Relaxed structures: CaMnAsH

One point defect at a time was put into CaMnAsH: H vacancy; Ca vacancy; Mn-on-As antisite. The perfect cell has 32 atoms. Its lattice was held, and the atoms relaxed.

CaMnAsH (P4/nmm), spin-polarized, relaxed in r2SCAN:
{"group": "P4/nmm", "origin": 2, "cell": {"a": 4.069, "c": 8.314}, "sites": [["As", "2c", 0.25, 0.25, 0.8108], ["Ca", "2c", 0.25, 0.25, 0.3632], ["H", "2b", 0.25, 0.75, 0.5], ["Mn", "2a", 0.25, 0.75, 0]]}

A neutral H vacancy in CaMnAsH (P4/nmm), 32-atom cell, spin-polarized, relaxed in r2SCAN:
{"group": "I-4m2", "cell": {"a": 8.137, "c": 16.627}, "sites": [["As", "8i", 0, 0.2457, 0.848], ["As", "8i", 0, 0.2496, 0.3441], ["Ca", "8i", 0, 0.2503, 0.5695], ["Ca", "8i", 0, 0.2658, 0.0749], ["H", "2b", 0, 0, 0.5], ["H", "4f", 0, 0.5, 0.0004], ["H", "8g", 0.2461, 0.2461, 0], ["Mn", "2c", 0, 0.5, 0.25], ["Mn", "2d", 0, 0.5, 0.75], ["Mn", "4e", 0, 0, 0.2495], ["Mn", "8h", 0.2472, 0.2528, 0.75]]}

A neutral H vacancy in CaMnAsH (P4/nmm), 32-atom cell, spin-polarized, relaxed in PBEsol:
{"group": "I-4m2", "cell": {"a": 7.569, "c": 16.27}, "sites": [["As", "8i", 0, 0.2523, 0.0881], ["As", "8i", 0, 0.2541, 0.5907], ["Ca", "8i", 0, 0.2403, 0.8289], ["Ca", "8i", 0, 0.2488, 0.3234], ["H", "2c", 0, 0.5, 0.25], ["H", "4e", 0, 0, 0.2491], ["H", "8h", 0.2449, 0.2551, 0.75], ["Mn", "2a", 0, 0, 0], ["Mn", "2b", 0, 0, 0.5], ["Mn", "4f", 0, 0.5, 0.5003], ["Mn", "8g", 0.2483, 0.2483, 0.5]]}

A neutral Ca vacancy in CaMnAsH (P4/nmm), 32-atom cell, spin-polarized, relaxed in r2SCAN:
{"group": "I4mm", "cell": {"a": 8.137, "c": 16.627}, "sites": [["As", "2a", 0, 0, 0.4082], ["As", "2a", 0, 0, 0.9086], ["As", "4b", 0, 0.5, 0.4096], ["As", "8c", 0.2468, 0.2468, 0.5921], ["Ca", "2a", 0, 0, 0.6814], ["Ca", "4b", 0, 0.5, 0.1813], ["Ca", "8c", 0.2447, 0.2447, 0.3123], ["H", "8d", 0, 0.2463, 0.7488], ["H", "8d", 0, 0.277, 0.2562], ["Mn", "8d", 0, 0.2475, 0.4989], ["Mn", "8d", 0, 0.2504, 0.0025]]}

A neutral Ca vacancy in CaMnAsH (P4/nmm), 32-atom cell, spin-polarized, relaxed in PBEsol:
{"group": "I4mm", "cell": {"a": 7.569, "c": 16.27}, "sites": [["As", "2a", 0, 0, 0.4132], ["As", "2a", 0, 0, 0.9105], ["As", "4b", 0, 0.5, 0.4122], ["As", "8c", 0.2459, 0.2459, 0.0887], ["Ca", "2a", 0, 0, 0.6743], ["Ca", "4b", 0, 0.5, 0.1773], ["Ca", "8c", 0.2473, 0.2473, 0.3193], ["H", "8d", 0, 0.2461, 0.7479], ["H", "8d", 0, 0.268, 0.2555], ["Mn", "8d", 0, 0.2496, 0.9993], ["Mn", "8d", 0, 0.2498, 0.501]]}
